Relaxed surfaces of RhTeBr (Pmmn)

Miller indices refer to the conventional cell with roughly a = 3.8 Å, b = 5.2 Å, c = 7.6 Å. A slab's termination, or an adsorbate's site, needn't be the most stable one. Unless it was free, the lattice is the bulk crystal's, which may come from another functional.

A (001) slab (4 Br, 4 Rh and 4 Te atoms), relaxed in r2SCAN+rVV10:
12
Lattice="3.798 0 0 0 5.2394 0 0 0 27.7098" pbc="T T F"
Br 2.848 1.31 7.141
Rh 0.949 1.31 8.881
Te 0.949 3.93 9.469
Te 2.848 1.31 10.632
Rh 2.848 3.93 11.217
Br 0.949 3.93 12.945
Br 2.848 1.31 14.765
Rh 0.949 1.31 16.493
Te 0.949 3.93 17.078
Te 2.848 1.31 18.241
Rh 2.848 3.93 18.829
Br 0.949 3.93 20.569
